Relaxed structures: Fd-3m ZnAl2S4(110) on R-3m B(11-20)

1 cell of ZnAl2S4(110) on 2 of B(11-20), with [1-10] along [2-201]; the film is strained by +2.3% and −1.9% in the plane and −0.1% along its normal. The learned potential PET-MAD placed the film on the substrate, for up to three pairs of terminations. DFT then relaxed up to 6 Å on each side of the interface, with the rest of the substrate held and the rest of the film rigid, and the same atoms of each slab alone.

The interface (24 Al, 168 B, 48 S and 12 Zn atoms), relaxed in r2SCAN+rVV10:
252
Lattice="0.2787 7.0191 0 -10.0747 0 0 0 0 51.84" pbc="T T F"
B -9.24 3.04 6.529
B -4.202 3.04 6.529
B -5.589 3.967 6.522
B -0.551 3.967 6.522
B -5.591 2.414 7.048
B -0.554 2.414 7.048
B -9.243 4.593 7.051
B -4.206 4.593 7.051
B -8.22 3.441 7.843
B -3.183 3.441 7.843
B -6.607 3.571 7.841
B -1.57 3.571 7.841
B -9.158 1.841 7.878
B -4.12 1.841 7.878
B -5.671 5.17 7.875
B -0.634 5.17 7.875
B -8.306 0.564 8.72
B -3.269 0.564 8.72
B -5.717 2.305 8.722
B -0.68 2.305 8.722
B -9.111 4.705 8.726
B -4.074 4.705 8.726
B -6.525 6.45 8.723
B -1.488 6.45 8.723
B -6.717 1.127 9.337
B -1.68 1.127 9.337
B -9.2 2.989 9.273
B -4.162 2.989 9.273
B -5.628 4.022 9.266
B -0.591 4.022 9.266
B -8.111 5.889 9.335
B -3.073 5.889 9.335
B -9.234 0.085 10.224
B -4.197 0.085 10.224
B -8.213 1.534 10.223
B -3.176 1.534 10.223
B -6.617 5.478 10.225
B -1.58 5.478 10.225
B -5.596 6.931 10.227
B -0.558 6.931 10.227
B -6.703 1.17 11.095
B -1.665 1.17 11.095
B -8.13 5.848 11.092
B -3.092 5.848 11.092
B -9.216 2.991 11.22
B -4.178 2.991 11.22
B -5.617 4.028 11.22
B -0.58 4.028 11.22
B -8.275 0.519 11.658
B -3.238 0.519 11.658
B -6.558 6.5 11.658
B -1.52 6.5 11.658
B -5.74 2.331 11.792
B -0.703 2.331 11.792
B -9.093 4.688 11.792
B -4.056 4.688 11.792
B -9.252 1.96 12.663
B -4.215 1.96 12.663
B -8.246 3.439 12.663
B -3.209 3.439 12.663
B -6.587 3.58 12.663
B -1.55 3.58 12.663
B -5.581 5.06 12.663
B -0.544 5.06 12.663
B -5.74 2.331 13.534
B -0.703 2.331 13.534
B -9.093 4.688 13.534
B -4.056 4.688 13.534
B -8.275 0.519 13.668
B -3.238 0.519 13.668
B -6.558 6.5 13.668
B -1.52 6.5 13.668
B -9.216 2.991 14.106
B -4.178 2.991 14.106
B -5.617 4.028 14.106
B -0.58 4.028 14.106
B -6.713 1.179 14.24
B -1.676 1.179 14.24
B -8.12 5.84 14.24
B -3.082 5.84 14.24
B -9.245 0.07 15.111
B -4.208 0.07 15.111
B -8.239 1.55 15.111
B -3.202 1.55 15.111
B -6.594 5.469 15.111
B -1.557 5.469 15.111
B -5.588 6.949 15.111
B -0.551 6.949 15.111
B -6.713 1.179 15.982
B -1.676 1.179 15.982
B -8.12 5.84 15.982
B -3.082 5.84 15.982
B -9.216 2.991 16.116
B -4.178 2.991 16.116
B -5.617 4.028 16.116
B -0.58 4.028 16.116
B -8.275 0.519 16.554
B -3.238 0.519 16.554
B -6.558 6.5 16.554
B -1.52 6.5 16.554
B -5.74 2.331 16.688
B -0.703 2.331 16.688
B -9.093 4.688 16.688
B -4.056 4.688 16.688
B -9.252 1.96 17.559
B -4.215 1.96 17.559
B -8.246 3.439 17.559
B -3.209 3.439 17.559
B -6.587 3.58 17.559
B -1.55 3.58 17.559
B -5.581 5.06 17.559
B -0.544 5.06 17.559
B -5.74 2.331 18.43
B -0.703 2.331 18.43
B -9.093 4.688 18.43
B -4.056 4.688 18.43
B -8.275 0.519 18.564
B -3.238 0.519 18.564
B -6.558 6.5 18.564
B -1.52 6.5 18.564
B -9.207 2.996 19.009
B -4.175 2.999 18.995
B -5.621 4.029 18.996
B -0.578 4.027 19.006
B -6.708 1.169 19.129
B -1.669 1.171 19.138
B -8.131 5.846 19.149
B -3.089 5.843 19.14
B -9.242 0.083 20.011
B -4.211 0.074 20.005
B -8.226 1.541 19.994
B -3.182 1.541 20
B -6.618 5.491 20.006
B -1.567 5.474 20.003
B -5.596 6.94 20.009
B -0.552 6.938 20.008
B -6.723 1.149 20.877
B -1.661 1.155 20.891
B -8.13 5.886 20.924
B -3.087 5.87 20.906
B -9.213 3.032 21.012
B -4.17 3.053 20.954
B -5.635 4.04 20.965
B -0.566 4.035 21.005
B -3.235 0.538 21.459
B -8.31 0.588 21.501
B -5.754 2.344 21.491
B -0.68 2.324 21.547
B -1.469 6.422 21.508
B -6.546 6.456 21.505
B -4.085 4.748 21.618
B -9.106 4.747 21.651
B -4.181 1.986 22.304
B -9.186 1.885 22.364
B -3.206 3.49 22.433
B -6.626 3.562 22.383
B -1.544 3.558 22.42
B -5.7 5.125 22.378
B -0.625 5.131 22.417
B -8.273 3.456 22.482
B -5.714 2.303 23.171
B -0.634 2.285 23.253
B -4.219 4.643 23.355
B -9.25 4.652 23.417
B -4.22 2.987 23.791
B -5.763 3.939 23.839
Al -3.612 0.621 23.854
B -9.245 2.958 23.857
B -0.678 3.966 23.866
S -1.393 0.835 24.148
S -6.172 0.788 24.198
S -3.644 5.676 24.937
S -8.485 5.639 25.132
Al -6.127 5.509 25.259
Zn -1.836 4.193 25.468
S -8.614 2.447 25.616
S -3.748 2.461 25.633
Zn -9.944 0.52 25.748
Al -6.192 2.457 25.76
S -6.06 0.624 27.297
Al -8.709 4.202 27.258
S -6.294 4.255 27.281
S -1.376 0.693 27.573
Al -3.796 0.864 27.624
S -0.983 4.257 27.599
S -8.755 2.594 29.142
Zn -4.928 4.343 29.149
S -8.653 5.868 29.097
Zn -7.451 0.677 29.15
S -3.555 2.47 29.234
Al -1.08 2.48 29.189
Al -0.974 6.002 29.203
S -3.41 6.121 29.18
S -1.303 0.739 30.829
S -0.961 4.25 30.826
Al -3.722 0.743 30.951
Al -8.618 4.251 30.952
S -6.138 0.74 31.075
S -6.201 4.25 31.075
Zn -10.022 0.781 32.714
S -3.762 2.366 32.713
Al -6.17 2.495 32.714
S -8.576 2.625 32.714
Zn -2.317 4.212 32.714
S -8.46 5.894 32.714
Al -6.029 6.004 32.714
S -3.598 6.118 32.715
S -6.137 0.74 34.351
S -6.201 4.249 34.353
Al -3.72 0.741 34.477
Al -8.62 4.252 34.476
S -1.304 0.741 34.6
S -0.962 4.249 34.599
Zn -7.493 0.703 36.239
S -3.562 2.385 36.239
Al -1.131 2.495 36.239
S -8.774 2.608 36.24
Zn -4.846 4.29 36.239
S -8.66 5.876 36.238
Al -0.994 6.005 36.239
S -3.4 6.135 36.239
S -1.303 0.739 37.879
S -0.961 4.25 37.876
Al -3.722 0.743 38.001
Al -8.618 4.251 38.002
S -6.138 0.74 38.124
S -6.201 4.25 38.125
Zn -2.473 4.209 39.63
S -8.57 2.59 39.721
S -8.441 5.936 39.714
Zn -0.026 0.776 39.809
S -3.758 2.327 39.799
Al -6.128 2.516 39.761
Al -5.966 5.985 39.758
S -3.591 6.164 39.797
S -6.067 0.744 41.394
S -6.208 4.25 41.431
Al -8.585 4.265 41.389
S -0.944 4.276 41.416
Al -3.706 0.778 41.806
S -1.322 0.767 41.79
Zn -7.766 0.681 42.76
S -8.885 2.545 43.145
Al -1.286 2.772 43.125
Al -1.207 5.788 43.134
S -8.783 5.943 43.138
S -3.507 2.466 43.431
S -3.416 6.121 43.426
Zn -4.99 4.289 43.61
Al -8.458 4.238 44.612
S -0.748 4.288 44.93
S -6.458 4.248 45.399

The strained slab of Fd-3m ZnAl2S4(110) alone (24 Al, 48 S and 12 Zn atoms), relaxed in r2SCAN+rVV10:
84
Lattice="0.2787 7.0191 0 -10.0747 0 0 0 0 35.84" pbc="T T F"
S -1.616 0.674 7.007
S -5.992 0.698 7.456
Al -3.628 0.651 7.772
Zn -0.14 0.704 8.792
S -8.653 2.54 8.965
S -8.466 5.888 8.954
Al -6.438 2.201 9.248
S -3.953 2.36 9.244
S -3.777 5.968 9.237
Al -6.242 6.199 9.252
Zn -2.637 4.107 9.601
Al -8.669 4.21 10.595
S -6.286 4.194 10.6
S -6.189 0.685 10.961
Al -3.759 0.675 10.994
S -1.375 0.662 10.957
S -0.96 4.176 10.999
Al -1.137 2.394 12.633
S -8.832 2.575 12.6
Zn -4.979 4.209 12.586
S -8.721 5.755 12.59
Al -1.021 5.948 12.63
S -3.61 2.342 12.67
S -3.462 6.028 12.666
Zn -7.705 0.62 12.75
S -1.367 0.661 14.271
S -1.024 4.171 14.269
Al -3.786 0.664 14.394
Al -8.682 4.172 14.395
S -6.202 0.661 14.517
S -6.265 4.171 14.518
Zn -0.012 0.702 16.157
S -3.826 2.288 16.156
Al -6.234 2.417 16.157
S -8.64 2.546 16.157
Zn -2.381 4.134 16.157
S -8.524 5.816 16.156
Al -6.093 5.926 16.157
S -3.662 6.039 16.157
S -6.201 0.662 17.794
S -6.265 4.17 17.796
Al -3.784 0.663 17.92
Al -8.684 4.174 17.919
S -1.367 0.662 18.043
S -1.025 4.17 18.042
Zn -7.557 0.624 19.682
S -3.626 2.306 19.681
Al -1.195 2.416 19.682
S -8.838 2.53 19.682
Zn -4.91 4.212 19.682
S -8.724 5.797 19.681
Al -1.057 5.926 19.682
S -3.463 6.056 19.682
S -1.367 0.661 21.321
S -1.024 4.171 21.319
Al -3.786 0.664 21.444
Al -8.682 4.172 21.445
S -6.202 0.661 21.567
S -6.265 4.171 21.568
Zn -2.536 4.131 23.073
S -3.822 2.248 23.242
Al -6.192 2.438 23.204
S -8.634 2.511 23.164
S -8.504 5.858 23.157
Al -6.03 5.906 23.201
S -3.654 6.085 23.24
Zn -0.09 0.697 23.252
S -6.131 0.666 24.837
Al -8.649 4.187 24.832
S -6.272 4.171 24.873
S -1.008 4.198 24.859
Al -3.77 0.699 25.249
S -1.386 0.688 25.233
Zn -7.83 0.602 26.203
S -8.949 2.466 26.588
Al -1.35 2.694 26.568
Al -1.271 5.709 26.577
S -8.846 5.865 26.581
S -3.571 2.388 26.874
S -3.479 6.042 26.869
Zn -5.054 4.211 27.052
Al -8.522 4.16 28.055
S -0.811 4.21 28.373
S -6.522 4.169 28.841
